Relaxed structures from a DFT study of MeSO3H adsorbed on hydroxylated monoclinic ZrO2(-111), with 4.5 bridging OH per nm²

They can include metastable forms and reference structures, such as a clean host or a free molecule. Learned potentials proposed many of the starting structures, and made any amorphous part.

A slab (CH16O81SZr36), relaxed in r2SCAN+rVV10 with the first 45 atoms held:
135
Lattice="11.9703 0 0 -4.9808 11.1149 0 0 0 31" pbc="T T F"
H 0.136 2.003 5.001
H 6.455 5.707 5.001
H 0.808 9.414 5
H 7.439 2.711 5.131
H 1.79 6.416 5.131
H -3.862 10.115 5.135
O -0.314 2.757 5.399
O 6.005 6.461 5.4
O 0.357 10.167 5.4
O 7.946 3.331 5.665
O 2.297 7.037 5.664
O -3.355 10.739 5.665
O 10.665 0.424 6.316
O 5.014 4.129 6.315
O -0.636 7.834 6.316
O 4.149 0.677 6.63
O 8.146 0.699 6.563
Zr 9.684 2.355 6.648
O -1.501 4.382 6.631
O 2.496 4.404 6.561
Zr 4.033 6.059 6.648
O -3.155 8.109 6.562
O 4.819 8.087 6.63
Zr -1.617 9.764 6.647
Zr 3.741 2.632 7.046
Zr -1.91 6.337 7.046
Zr 4.411 10.042 7.046
Zr 6.226 0.108 7.101
Zr 0.575 3.813 7.1
Zr 6.894 7.518 7.101
O 1.75 2.014 7.175
O 8.07 5.719 7.178
O 2.42 9.424 7.178
Zr 0.501 0.4 7.405
Zr 6.821 4.106 7.405
Zr 1.17 7.811 7.405
O 5.89 2.14 7.743
O 0.24 5.845 7.743
O 6.559 9.55 7.743
O -0.659 2.231 8.026
O 5.661 5.936 8.027
O 0.011 9.641 8.027
O 8.57 3.07 8.241
O 2.919 6.775 8.241
O -2.731 10.48 8.24
O 3.794 3.015 8.998
O -1.851 6.71 8.988
O 4.464 10.416 8.988
O 6.68 0.205 9.324
O 1.046 3.902 9.329
O 7.354 7.6 9.316
O 0.243 0.313 9.548
O 6.562 4.024 9.545
O 0.908 7.719 9.544
Zr -0.081 5.727 9.845
Zr 6.232 9.439 9.843
Zr 5.544 2.048 9.875
O 4.241 0.466 10.025
O -1.399 4.165 10.011
O 4.918 7.872 10.023
Zr -0.272 2.343 10.171
Zr 8.626 3.538 10.243
Zr 6.033 6.045 10.172
Zr 2.962 7.266 10.249
Zr 0.387 9.755 10.162
Zr -2.683 10.961 10.264
O 9.747 1.718 10.403
O 4.09 5.446 10.416
O -1.562 9.13 10.405
Zr 8.419 0.162 10.584
Zr 2.805 3.854 10.627
Zr -2.87 7.57 10.578
O 1.785 1.869 10.892
O 8.112 5.566 10.864
O 2.433 9.293 10.871
O 7.309 2.006 11.115
O 1.66 5.699 11.129
O -4.005 9.39 11.111
O -1.11 6.58 11.442
O 5.204 10.275 11.443
O 4.559 2.914 11.481
O -0.227 2.823 12.193
O 6.133 6.521 12.218
O 0.421 10.216 12.192
O 8.99 3.66 12.382
O 3.32 7.415 12.378
O -2.328 11.036 12.389
O 8.079 0.044 12.678
O 2.43 3.739 12.737
O -3.212 7.436 12.688
Zr 1.515 1.756 13.021
Zr 7.894 5.44 12.955
Zr 2.16 9.218 13.021
O 0.263 0.139 13.281
Zr 7.759 2.081 13.339
Zr 2.094 5.787 13.318
O 0.931 7.584 13.273
Zr -3.536 9.472 13.33
O 6.613 3.912 13.383
Zr -1.054 6.957 13.382
Zr 5.263 10.661 13.376
Zr 4.587 3.267 13.511
O 9.853 1.494 13.711
O 4.181 5.293 13.668
Zr 4.889 7.281 13.714
O 5.828 1.464 13.756
Zr -1.347 3.528 13.8
O -1.475 8.907 13.791
Zr -0.692 10.954 13.783
O 0.182 5.188 13.881
O 6.506 8.833 13.888
O 3.296 1.709 14.086
O -2.34 5.458 14.116
O 3.966 9.187 14.119
O 0.38 2.542 14.766
O 1.043 9.997 14.766
O 6.7 6.303 14.938
O 8.762 3.08 15.012
O 3.018 6.836 15.025
O -2.662 10.515 15.038
H 0.901 3.155 15.295
H 7.168 7.05 15.335
H 1.516 10.619 15.333
H 1.862 0.153 15.43
H 2.567 7.584 15.435
H 8.289 3.724 15.558
H 6.646 5.54 15.641
O 4.747 3.493 15.754
O 6.789 4.466 16.638
S 5.803 3.361 16.779
O 6.409 2.059 16.852
H 4.494 4.652 18.247
C 4.971 3.676 18.304
H 4.23 2.892 18.448
H 5.712 3.651 19.1

A slab (CH16O81SZr36), relaxed in r2SCAN+rVV10 with the first 45 atoms held:
135
Lattice="11.9703 0 0 -4.9808 11.1149 0 0 0 31" pbc="T T F"
H 0.136 2.003 5.001
H 6.455 5.707 5.001
H 0.808 9.414 5
H 7.439 2.711 5.131
H 1.79 6.416 5.131
H -3.862 10.115 5.135
O -0.314 2.757 5.399
O 6.005 6.461 5.4
O 0.357 10.167 5.4
O 7.946 3.331 5.665
O 2.297 7.037 5.664
O -3.355 10.739 5.665
O 10.665 0.424 6.316
O 5.014 4.129 6.315
O -0.636 7.834 6.316
O 4.149 0.677 6.63
O 8.146 0.699 6.563
Zr 9.684 2.355 6.648
O -1.501 4.382 6.631
O 2.496 4.404 6.561
Zr 4.033 6.059 6.648
O -3.155 8.109 6.562
O 4.819 8.087 6.63
Zr -1.617 9.764 6.647
Zr 3.741 2.632 7.046
Zr -1.91 6.337 7.046
Zr 4.411 10.042 7.046
Zr 6.226 0.108 7.101
Zr 0.575 3.813 7.1
Zr 6.894 7.518 7.101
O 1.75 2.014 7.175
O 8.07 5.719 7.178
O 2.42 9.424 7.178
Zr 0.501 0.4 7.405
Zr 6.821 4.106 7.405
Zr 1.17 7.811 7.405
O 5.89 2.14 7.743
O 0.24 5.845 7.743
O 6.559 9.55 7.743
O -0.659 2.231 8.026
O 5.661 5.936 8.027
O 0.011 9.641 8.027
O 8.57 3.07 8.241
O 2.919 6.775 8.241
O -2.731 10.48 8.24
O 3.799 3.006 8.988
O -1.856 6.711 8.988
O 4.464 10.425 8.998
O 6.697 0.197 9.33
O 1.034 3.895 9.315
O 7.349 7.615 9.324
O 0.242 0.319 9.544
O 6.559 4.014 9.544
O 0.912 7.723 9.549
Zr 5.569 2.022 9.845
Zr -0.088 5.734 9.842
Zr 6.213 9.458 9.876
O 4.252 0.46 10.011
O -1.402 4.167 10.022
O 4.911 7.876 10.025
Zr -0.287 2.34 10.172
Zr 8.612 3.561 10.249
Zr 6.037 6.05 10.162
Zr 0.397 9.753 10.172
Zr -2.675 10.947 10.242
Zr 2.967 7.256 10.264
O 9.74 1.741 10.416
O 4.088 5.424 10.405
O -1.554 9.129 10.403
Zr 8.455 0.15 10.627
Zr 2.78 3.865 10.578
Zr -2.882 7.572 10.584
O 1.792 1.861 10.864
O 8.083 5.589 10.87
O 2.454 9.279 10.892
O 7.311 1.994 11.129
O 1.645 5.685 11.111
O -3.992 9.416 11.115
O 4.541 2.875 11.442
O -1.117 6.571 11.442
O 5.228 10.324 11.481
O -0.187 2.817 12.217
O 6.072 6.512 12.192
O 0.442 10.234 12.193
O 8.97 3.711 12.377
O 3.322 7.33 12.389
O -2.311 11.07 12.382
O 8.08 0.035 12.738
O 2.439 3.731 12.688
O -3.222 7.454 12.678
Zr 1.573 1.735 12.955
Zr 7.811 5.513 13.021
Zr 2.184 9.166 13.021
Zr 7.744 2.083 13.318
O 6.581 3.879 13.272
Zr 2.114 5.768 13.33
O 0.932 7.55 13.281
Zr -3.543 9.491 13.339
O 0.292 0.207 13.381
Zr 4.596 3.252 13.382
Zr -1.057 6.957 13.376
Zr 5.256 10.678 13.511
O 9.831 1.589 13.666
Zr -1.431 3.577 13.713
O -1.448 8.905 13.712
O 4.175 5.202 13.791
Zr 4.958 7.249 13.784
O 6.497 8.875 13.758
Zr -0.678 10.938 13.8
O 5.832 1.483 13.881
O 0.186 5.129 13.888
O 3.31 1.753 14.115
O -2.355 5.483 14.119
O 3.965 9.119 14.085
O 6.693 6.291 14.766
O 1.049 9.952 14.766
O 0.379 2.599 14.936
O 8.669 3.131 15.025
O 2.988 6.811 15.038
O -2.543 10.49 15.012
H 0.847 3.347 15.333
H 7.165 6.911 15.335
H 1.571 10.566 15.294
H 8.218 3.879 15.435
H 2.531 7.563 15.431
H 1.965 0.019 15.559
H 0.323 1.837 15.642
O 5.409 10.906 15.752
O 0.457 0.77 16.642
S 6.459 10.781 16.785
O 7.063 9.48 16.871
H 10.119 0.969 18.232
C 5.615 11.109 18.302
H 4.874 10.326 18.447
H 6.351 11.091 19.103

A slab (CH16O81SZr36), relaxed in r2SCAN+rVV10 with the first 45 atoms held:
135
Lattice="11.9703 0 0 -4.9808 11.1149 0 0 0 31" pbc="T T F"
H 0.136 2.003 5.001
H 6.455 5.707 5.001
H 0.808 9.414 5
H 7.439 2.711 5.131
H 1.79 6.416 5.131
H -3.862 10.115 5.135
O -0.314 2.757 5.399
O 6.005 6.461 5.4
O 0.357 10.167 5.4
O 7.946 3.331 5.665
O 2.297 7.037 5.664
O -3.355 10.739 5.665
O 10.665 0.424 6.316
O 5.014 4.129 6.315
O -0.636 7.834 6.316
O 4.149 0.677 6.63
O 8.146 0.699 6.563
Zr 9.684 2.355 6.648
O -1.501 4.382 6.631
O 2.496 4.404 6.561
Zr 4.033 6.059 6.648
O -3.155 8.109 6.562
O 4.819 8.087 6.63
Zr -1.617 9.764 6.647
Zr 3.741 2.632 7.046
Zr -1.91 6.337 7.046
Zr 4.411 10.042 7.046
Zr 6.226 0.108 7.101
Zr 0.575 3.813 7.1
Zr 6.894 7.518 7.101
O 1.75 2.014 7.175
O 8.07 5.719 7.178
O 2.42 9.424 7.178
Zr 0.501 0.4 7.405
Zr 6.821 4.106 7.405
Zr 1.17 7.811 7.405
O 5.89 2.14 7.743
O 0.24 5.845 7.743
O 6.559 9.55 7.743
O -0.659 2.231 8.026
O 5.661 5.936 8.027
O 0.011 9.641 8.027
O 8.57 3.07 8.241
O 2.919 6.775 8.241
O -2.731 10.48 8.24
O 3.793 3.009 8.982
O -1.862 6.698 8.993
O 4.473 10.426 8.986
O 6.683 0.191 9.313
O 1.025 3.903 9.311
O 7.355 7.595 9.326
O 0.24 0.312 9.543
O 6.568 4.022 9.542
O 0.908 7.722 9.546
Zr 5.556 2.033 9.842
Zr -0.094 5.735 9.846
Zr 6.233 9.438 9.85
O 4.253 0.464 10.039
O -1.406 4.163 10.049
O 4.919 7.878 10.021
Zr -0.271 2.332 10.161
Zr 6.035 6.039 10.173
Zr 0.387 9.742 10.175
Zr 8.621 3.547 10.279
Zr 2.966 7.269 10.261
Zr -2.68 10.961 10.257
O 9.749 1.727 10.443
O 4.083 5.447 10.398
O -1.568 9.126 10.403
Zr 8.425 0.151 10.569
Zr 2.775 3.875 10.576
Zr -2.88 7.56 10.597
O 1.796 1.873 10.858
O 8.091 5.552 10.918
O 2.45 9.29 10.883
O 7.302 1.993 11.094
O 1.647 5.702 11.11
O -4 9.403 11.111
O 4.562 2.964 11.411
O -1.114 6.59 11.448
O 5.214 10.301 11.443
O -0.185 2.829 12.183
O 6.074 6.502 12.206
O 0.423 10.149 12.202
O 3.325 7.371 12.394
O -2.304 11.071 12.39
O 8.941 3.632 12.505
O 8.111 0.044 12.669
O 2.448 3.745 12.673
O -3.234 7.449 12.692
Zr 1.56 1.766 13.013
Zr 2.168 9.184 13.043
Zr 7.81 5.473 13.063
O 0.249 0.188 13.213
Zr 7.7 2.008 13.316
Zr 2.127 5.79 13.322
O 0.93 7.568 13.294
Zr -3.557 9.495 13.321
Zr 4.58 3.249 13.368
Zr -1.07 6.971 13.386
Zr 5.259 10.715 13.378
O 5.709 1.423 13.518
O 6.605 3.841 13.473
Zr -1.242 3.56 13.762
O 0.187 5.185 13.835
O 4.175 5.235 13.771
Zr 4.952 7.261 13.793
O -1.497 8.909 13.793
Zr -0.688 10.956 13.784
O 9.8 1.606 13.872
O 6.486 8.939 13.862
O -2.356 5.467 14.137
O 3.987 9.189 14.101
O 3.31 1.782 14.152
O 0.451 2.508 14.721
O 1.049 10.017 14.747
O 6.688 6.329 14.77
O 3.017 6.856 15.029
O -2.679 10.559 15.01
H 7.186 6.945 15.317
H 1.865 0.195 15.428
O 7.643 1.733 15.431
H 0.889 3.013 15.412
H 2.559 7.591 15.453
H 1.419 10.437 15.54
O 10.117 3.73 15.993
H 9.683 4.595 15.963
H 4.168 10.418 15.998
H 10.238 0.743 16.181
C 9.417 0.166 16.61
H 9.583 3.175 16.617
S 8 1.22 16.79
O 6.933 0.391 17.295
O 8.45 2.331 17.613
H 4.692 10.949 17.615

A slab (CH16O81SZr36), relaxed in r2SCAN+rVV10 with the first 45 atoms held:
135
Lattice="11.9703 0 0 -4.9808 11.1149 0 0 0 31" pbc="T T F"
H 0.136 2.003 5.001
H 6.455 5.707 5.001
H 0.808 9.414 5
H 7.439 2.711 5.131
H 1.79 6.416 5.131
H -3.862 10.115 5.135
O -0.314 2.757 5.399
O 6.005 6.461 5.4
O 0.357 10.167 5.4
O 7.946 3.331 5.665
O 2.297 7.037 5.664
O -3.355 10.739 5.665
O 10.665 0.424 6.316
O 5.014 4.129 6.315
O -0.636 7.834 6.316
O 4.149 0.677 6.63
O 8.146 0.699 6.563
Zr 9.684 2.355 6.648
O -1.501 4.382 6.631
O 2.496 4.404 6.561
Zr 4.033 6.059 6.648
O -3.155 8.109 6.562
O 4.819 8.087 6.63
Zr -1.617 9.764 6.647
Zr 3.741 2.632 7.046
Zr -1.91 6.337 7.046
Zr 4.411 10.042 7.046
Zr 6.226 0.108 7.101
Zr 0.575 3.813 7.1
Zr 6.894 7.518 7.101
O 1.75 2.014 7.175
O 8.07 5.719 7.178
O 2.42 9.424 7.178
Zr 0.501 0.4 7.405
Zr 6.821 4.106 7.405
Zr 1.17 7.811 7.405
O 5.89 2.14 7.743
O 0.24 5.845 7.743
O 6.559 9.55 7.743
O -0.659 2.231 8.026
O 5.661 5.936 8.027
O 0.011 9.641 8.027
O 8.57 3.07 8.241
O 2.919 6.775 8.241
O -2.731 10.48 8.24
O 3.794 3.017 8.986
O -1.857 6.7 8.992
O 4.478 10.431 8.985
O 6.678 0.197 9.316
O 1.034 3.903 9.319
O 7.356 7.598 9.321
O 0.241 0.312 9.543
O 6.568 4.024 9.543
O 0.908 7.719 9.547
Zr -0.085 5.734 9.846
Zr 5.54 2.045 9.861
Zr 6.23 9.439 9.855
O 4.246 0.462 10.031
O -1.4 4.164 10.038
O 4.914 7.882 10.004
Zr -0.266 2.332 10.151
Zr 6.036 6.042 10.17
Zr 0.388 9.747 10.17
Zr 8.627 3.553 10.268
Zr 2.968 7.269 10.255
Zr -2.68 10.956 10.257
O 9.752 1.729 10.438
O 4.089 5.448 10.409
O -1.568 9.124 10.4
Zr 8.427 0.152 10.558
Zr 2.796 3.865 10.603
Zr -2.878 7.562 10.588
O 1.795 1.869 10.865
O 8.099 5.561 10.904
O 2.45 9.294 10.867
O 7.313 1.998 11.085
O 1.655 5.699 11.119
O -4.005 9.399 11.111
O 4.542 2.928 11.445
O -1.117 6.58 11.45
O 5.21 10.302 11.455
O -0.202 2.809 12.181
O 6.093 6.564 12.186
O 0.419 10.159 12.194
O 3.324 7.396 12.387
O -2.316 11.046 12.391
O 8.983 3.641 12.488
O 8.106 0.055 12.658
O 2.438 3.746 12.711
O -3.221 7.456 12.691
Zr 1.563 1.752 13.008
Zr 7.814 5.488 13.035
Zr 2.17 9.19 13.023
O 0.232 0.192 13.23
Zr 7.684 2.034 13.259
O 6.592 3.872 13.262
Zr 2.126 5.804 13.313
O 0.924 7.571 13.275
Zr -3.564 9.497 13.325
Zr -1.076 6.974 13.387
Zr 5.237 10.729 13.397
Zr 4.571 3.275 13.46
O 5.754 1.41 13.554
Zr -1.23 3.572 13.739
O 4.175 5.276 13.721
O 0.175 5.188 13.843
Zr 4.955 7.284 13.773
O -1.494 8.909 13.812
Zr -0.688 10.946 13.796
O 6.482 8.939 13.875
O 9.702 1.607 13.977
O 3.304 1.733 14.118
O 3.983 9.211 14.107
O -2.366 5.464 14.159
O 0.449 2.516 14.714
O 1.055 9.964 14.729
O 6.688 6.313 14.763
O 3.01 6.868 15.023
O -2.699 10.544 15.022
H 7.195 6.98 15.239
H 1.842 0.187 15.423
H 0.91 3.028 15.384
H 2.554 7.615 15.427
H 1.42 10.53 15.421
O 7.499 2.313 15.53
O 5.232 3.263 15.675
H 9.538 4.451 15.894
H 9.285 2.924 16.013
O 9.991 3.594 15.971
S 6.193 2.332 16.277
O 5.685 1 16.519
H 6.979 4.062 17.651
C 6.608 3.055 17.831
H 7.361 2.433 18.31
H 5.699 3.085 18.428

A slab (CH16O81SZr36), relaxed in r2SCAN+rVV10 with the first 45 atoms held:
135
Lattice="11.9703 0 0 -4.9808 11.1149 0 0 0 31" pbc="T T F"
H 0.136 2.003 5.001
H 6.455 5.707 5.001
H 0.808 9.414 5
H 7.439 2.711 5.131
H 1.79 6.416 5.131
H -3.862 10.115 5.135
O -0.314 2.757 5.399
O 6.005 6.461 5.4
O 0.357 10.167 5.4
O 7.946 3.331 5.665
O 2.297 7.037 5.664
O -3.355 10.739 5.665
O 10.665 0.424 6.316
O 5.014 4.129 6.315
O -0.636 7.834 6.316
O 4.149 0.677 6.63
O 8.146 0.699 6.563
Zr 9.684 2.355 6.648
O -1.501 4.382 6.631
O 2.496 4.404 6.561
Zr 4.033 6.059 6.648
O -3.155 8.109 6.562
O 4.819 8.087 6.63
Zr -1.617 9.764 6.647
Zr 3.741 2.632 7.046
Zr -1.91 6.337 7.046
Zr 4.411 10.042 7.046
Zr 6.226 0.108 7.101
Zr 0.575 3.813 7.1
Zr 6.894 7.518 7.101
O 1.75 2.014 7.175
O 8.07 5.719 7.178
O 2.42 9.424 7.178
Zr 0.501 0.4 7.405
Zr 6.821 4.106 7.405
Zr 1.17 7.811 7.405
O 5.89 2.14 7.743
O 0.24 5.845 7.743
O 6.559 9.55 7.743
O -0.659 2.231 8.026
O 5.661 5.936 8.027
O 0.011 9.641 8.027
O 8.57 3.07 8.241
O 2.919 6.775 8.241
O -2.731 10.48 8.24
O 3.801 3.005 8.989
O -1.86 6.704 8.988
O 4.46 10.423 8.998
O 6.696 0.195 9.331
O 1.033 3.895 9.315
O 7.345 7.616 9.32
O 0.243 0.32 9.543
O 6.556 4.012 9.545
O 0.909 7.72 9.546
Zr -0.092 5.731 9.842
Zr 5.578 2.021 9.855
Zr 6.208 9.458 9.865
O 4.256 0.459 10.021
O -1.403 4.165 10.047
O 4.91 7.874 10.032
Zr -0.287 2.34 10.168
Zr 6.035 6.049 10.157
Zr 0.398 9.748 10.17
Zr -2.67 10.942 10.236
Zr 8.6 3.546 10.265
Zr 2.962 7.258 10.265
O 9.745 1.738 10.404
O 4.087 5.429 10.404
O -1.56 9.124 10.399
Zr 8.442 0.165 10.632
Zr 2.786 3.869 10.574
Zr -2.89 7.568 10.581
O 1.811 1.854 10.852
O 8.07 5.589 10.872
O 2.448 9.275 10.891
O 7.308 1.99 11.143
O 1.643 5.686 11.113
O -4 9.42 11.114
O 4.554 2.896 11.447
O -1.12 6.58 11.438
O 5.228 10.314 11.475
O -0.14 2.816 12.214
O 6.063 6.494 12.201
O 0.422 10.195 12.194
O 8.933 3.724 12.383
O 3.316 7.33 12.398
O -2.307 11.068 12.384
O 8.072 0.013 12.717
O 2.446 3.726 12.682
O -3.236 7.464 12.668
Zr 1.585 1.732 12.926
Zr 7.796 5.495 13.026
Zr 2.178 9.169 13.028
Zr 2.106 5.755 13.334
O 0.928 7.542 13.297
Zr -3.553 9.492 13.326
O 0.288 0.212 13.368
Zr 4.598 3.235 13.392
O 6.604 3.838 13.41
Zr -1.065 6.979 13.368
O 9.855 1.602 13.519
Zr 7.766 2.031 13.469
Zr 5.251 10.688 13.471
Zr -1.424 3.634 13.661
O 5.769 1.44 13.812
O 4.174 5.202 13.8
Zr 4.945 7.232 13.786
O -1.48 8.909 13.768
O 6.507 8.889 13.828
Zr -0.672 10.933 13.802
O 0.171 5.119 13.86
O 3.273 1.759 14.143
O -2.362 5.529 14.103
O 3.98 9.122 14.105
O 6.685 6.296 14.776
O 1.047 9.957 14.758
O 8.87 3.197 15.016
O 2.967 6.806 15.048
O -2.603 10.507 15.042
O 0.038 2.405 15.098
H 1.623 10.618 15.183
H 7.192 6.953 15.266
H 1.941 0.153 15.438
H -0.49 1.614 15.384
H 2.465 7.545 15.411
O 7.999 0.667 15.48
H 8.47 3.924 15.504
O 10.384 0.164 15.74
H 0.365 2.846 15.891
S 9.099 0.464 16.462
H 3.653 9.284 16.506
C 3.702 10.063 17.265
O 9.255 1.486 17.453
H 2.741 10.198 17.757
H 4.48 9.853 17.997

A slab (CH16O81SZr36), relaxed in r2SCAN+rVV10 with the first 45 atoms held:
135
Lattice="11.9703 0 0 -4.9808 11.1149 0 0 0 31" pbc="T T F"
H 0.136 2.003 5.001
H 6.455 5.707 5.001
H 0.808 9.414 5
H 7.439 2.711 5.131
H 1.79 6.416 5.131
H -3.862 10.115 5.135
O -0.314 2.757 5.399
O 6.005 6.461 5.4
O 0.357 10.167 5.4
O 7.946 3.331 5.665
O 2.297 7.037 5.664
O -3.355 10.739 5.665
O 10.665 0.424 6.316
O 5.014 4.129 6.315
O -0.636 7.834 6.316
O 4.149 0.677 6.63
O 8.146 0.699 6.563
Zr 9.684 2.355 6.648
O -1.501 4.382 6.631
O 2.496 4.404 6.561
Zr 4.033 6.059 6.648
O -3.155 8.109 6.562
O 4.819 8.087 6.63
Zr -1.617 9.764 6.647
Zr 3.741 2.632 7.046
Zr -1.91 6.337 7.046
Zr 4.411 10.042 7.046
Zr 6.226 0.108 7.101
Zr 0.575 3.813 7.1
Zr 6.894 7.518 7.101
O 1.75 2.014 7.175
O 8.07 5.719 7.178
O 2.42 9.424 7.178
Zr 0.501 0.4 7.405
Zr 6.821 4.106 7.405
Zr 1.17 7.811 7.405
O 5.89 2.14 7.743
O 0.24 5.845 7.743
O 6.559 9.55 7.743
O -0.659 2.231 8.026
O 5.661 5.936 8.027
O 0.011 9.641 8.027
O 8.57 3.07 8.241
O 2.919 6.775 8.241
O -2.731 10.48 8.24
O 3.793 3.018 8.993
O -1.851 6.712 8.989
O 4.466 10.412 8.988
O 6.677 0.201 9.319
O 1.046 3.903 9.329
O 7.354 7.601 9.32
O 0.243 0.312 9.548
O 6.561 4.026 9.545
O 0.908 7.72 9.544
Zr -0.084 5.729 9.845
Zr 6.234 9.44 9.845
Zr 5.545 2.046 9.868
O 4.241 0.465 10.024
O -1.396 4.165 10.01
O 4.919 7.872 10.029
Zr -0.273 2.342 10.173
Zr 8.627 3.538 10.239
Zr 6.032 6.045 10.18
Zr 2.962 7.269 10.249
Zr 0.386 9.755 10.164
Zr -2.684 10.962 10.267
O 9.75 1.718 10.401
O 4.09 5.447 10.42
O -1.564 9.133 10.407
Zr 8.42 0.16 10.577
Zr 2.798 3.854 10.619
Zr -2.869 7.574 10.581
O 1.78 1.868 10.894
O 8.117 5.567 10.863
O 2.43 9.295 10.871
O 7.314 2.001 11.096
O 1.661 5.703 11.129
O -4.003 9.395 11.118
O -1.106 6.584 11.444
O 5.205 10.28 11.442
O 4.538 2.901 11.463
O -0.226 2.817 12.199
O 6.143 6.526 12.232
O 0.414 10.21 12.196
O 9.011 3.66 12.373
O 3.32 7.426 12.38
O -2.329 11.05 12.402
O 8.078 0.049 12.669
O 2.424 3.734 12.73
O -3.211 7.433 12.687
Zr 7.902 5.43 12.947
Zr 1.514 1.759 13.03
Zr 2.151 9.226 13.025
O 6.602 3.896 13.233
O 0.261 0.138 13.298
Zr 7.742 2.08 13.316
Zr 2.096 5.789 13.314
O 0.933 7.585 13.288
Zr -3.544 9.467 13.343
Zr -1.055 6.96 13.386
Zr 5.258 10.669 13.376
Zr 4.582 3.265 13.476
O 4.173 5.291 13.642
O 5.811 1.467 13.705
O 9.847 1.501 13.72
Zr 4.889 7.307 13.711
Zr -1.353 3.526 13.799
O -1.479 8.909 13.791
Zr -0.697 10.961 13.794
O 0.181 5.185 13.877
O 6.489 8.824 13.868
O 3.296 1.734 14.129
O -2.344 5.461 14.121
O 3.956 9.202 14.124
O 0.373 2.545 14.774
O 1.039 10.018 14.767
O 8.699 3.098 14.987
O 6.487 6.036 14.999
O 3.037 6.832 15.025
O -2.659 10.519 15.043
H 6.014 5.187 15.241
H 0.89 3.174 15.29
H 1.862 0.154 15.439
H 2.589 7.576 15.444
H 1.489 10.639 15.354
O 5.12 3.729 15.646
H 8.261 3.675 15.63
H 6.966 6.298 15.796
O 6.189 1.747 16.642
S 5.879 3.145 16.815
O 6.996 4.035 17.11
H 3.871 2.655 17.927
C 4.734 3.278 18.155
H 4.441 4.32 18.264
H 5.234 2.921 19.053

A slab (CH16O81SZr36), relaxed in r2SCAN+rVV10 with the first 45 atoms held:
135
Lattice="11.9703 0 0 -4.9808 11.1149 0 0 0 31" pbc="T T F"
H 0.136 2.003 5.001
H 6.455 5.707 5.001
H 0.808 9.414 5
H 7.439 2.711 5.131
H 1.79 6.416 5.131
H -3.862 10.115 5.135
O -0.314 2.757 5.399
O 6.005 6.461 5.4
O 0.357 10.167 5.4
O 7.946 3.331 5.665
O 2.297 7.037 5.664
O -3.355 10.739 5.665
O 10.665 0.424 6.316
O 5.014 4.129 6.315
O -0.636 7.834 6.316
O 4.149 0.677 6.63
O 8.146 0.699 6.563
Zr 9.684 2.355 6.648
O -1.501 4.382 6.631
O 2.496 4.404 6.561
Zr 4.033 6.059 6.648
O -3.155 8.109 6.562
O 4.819 8.087 6.63
Zr -1.617 9.764 6.647
Zr 3.741 2.632 7.046
Zr -1.91 6.337 7.046
Zr 4.411 10.042 7.046
Zr 6.226 0.108 7.101
Zr 0.575 3.813 7.1
Zr 6.894 7.518 7.101
O 1.75 2.014 7.175
O 8.07 5.719 7.178
O 2.42 9.424 7.178
Zr 0.501 0.4 7.405
Zr 6.821 4.106 7.405
Zr 1.17 7.811 7.405
O 5.89 2.14 7.743
O 0.24 5.845 7.743
O 6.559 9.55 7.743
O -0.659 2.231 8.026
O 5.661 5.936 8.027
O 0.011 9.641 8.027
O 8.57 3.07 8.241
O 2.919 6.775 8.241
O -2.731 10.48 8.24
O 3.803 3.014 8.991
O -1.859 6.719 8.977
O 4.455 10.395 8.998
O 6.69 0.186 9.335
O 1.032 3.885 9.305
O 7.341 7.611 9.314
O 0.242 0.312 9.544
O 6.561 4.016 9.544
O 0.917 7.731 9.541
Zr -0.088 5.731 9.837
Zr 6.223 9.441 9.847
Zr 5.561 2.035 9.859
O 4.254 0.471 10.029
O -1.397 4.167 10.039
O 4.914 7.868 10.07
Zr -0.278 2.329 10.166
Zr 8.624 3.538 10.244
Zr 6.043 6.041 10.165
Zr 0.392 9.745 10.177
Zr 2.959 7.24 10.287
Zr -2.679 10.976 10.257
O 9.729 1.711 10.389
O 4.1 5.433 10.436
O -1.565 9.155 10.396
Zr 8.422 0.147 10.609
Zr 2.775 3.864 10.578
Zr -2.873 7.588 10.566
O 8.12 5.573 10.845
O 1.791 1.88 10.88
O 2.445 9.248 10.931
O 7.301 1.994 11.125
O 1.645 5.689 11.07
O -3.999 9.414 11.111
O -1.095 6.667 11.396
O 4.565 2.917 11.462
O 5.222 10.308 11.454
O -0.247 2.719 12.184
O 6.13 6.506 12.202
O 0.427 10.2 12.211
O 8.99 3.648 12.383
O -2.319 11.078 12.393
O 3.287 7.308 12.519
O 8.072 0.035 12.703
O 2.468 3.752 12.678
O -3.208 7.444 12.665
Zr 1.511 1.77 13.03
Zr 7.901 5.449 12.966
Zr 2.157 9.161 13.074
O 0.275 0.161 13.347
Zr 7.752 2.075 13.336
O 6.589 3.906 13.314
Zr -1.075 6.95 13.346
Zr -3.507 9.5 13.319
Zr 4.588 3.308 13.412
Zr 2.054 5.691 13.402
Zr 5.261 10.658 13.398
O 0.029 5.115 13.515
O 0.945 7.534 13.484
O 9.827 1.486 13.789
Zr -1.352 3.53 13.768
Zr 5.041 7.281 13.761
O -1.477 8.932 13.76
O 6.528 8.861 13.832
Zr -0.687 10.974 13.799
O 5.823 1.52 13.853
O 4.168 5.308 13.94
O 3.326 1.783 14.107
O -2.349 5.48 14.14
O 3.978 9.146 14.095
O 0.437 2.67 14.743
O 6.886 6.243 14.769
O 1.033 10.022 14.775
O 8.678 3.124 15.024
O -2.596 10.559 15.033
H 0.999 3.356 15.146
H 7.393 6.943 15.2
H 1.936 0.19 15.447
H 8.248 3.881 15.437
O 1.904 5.317 15.414
H 1.543 10.582 15.368
H 1.024 5.495 15.758
H 6.306 5.54 15.796
O 4.643 7.29 15.996
O 5.745 5.216 16.664
H 2.989 5.41 17.125
S 5.044 6.491 17.172
C 3.595 5.862 17.915
O 5.84 7.2 18.122
H 3.083 6.711 18.365
H 3.902 5.152 18.68
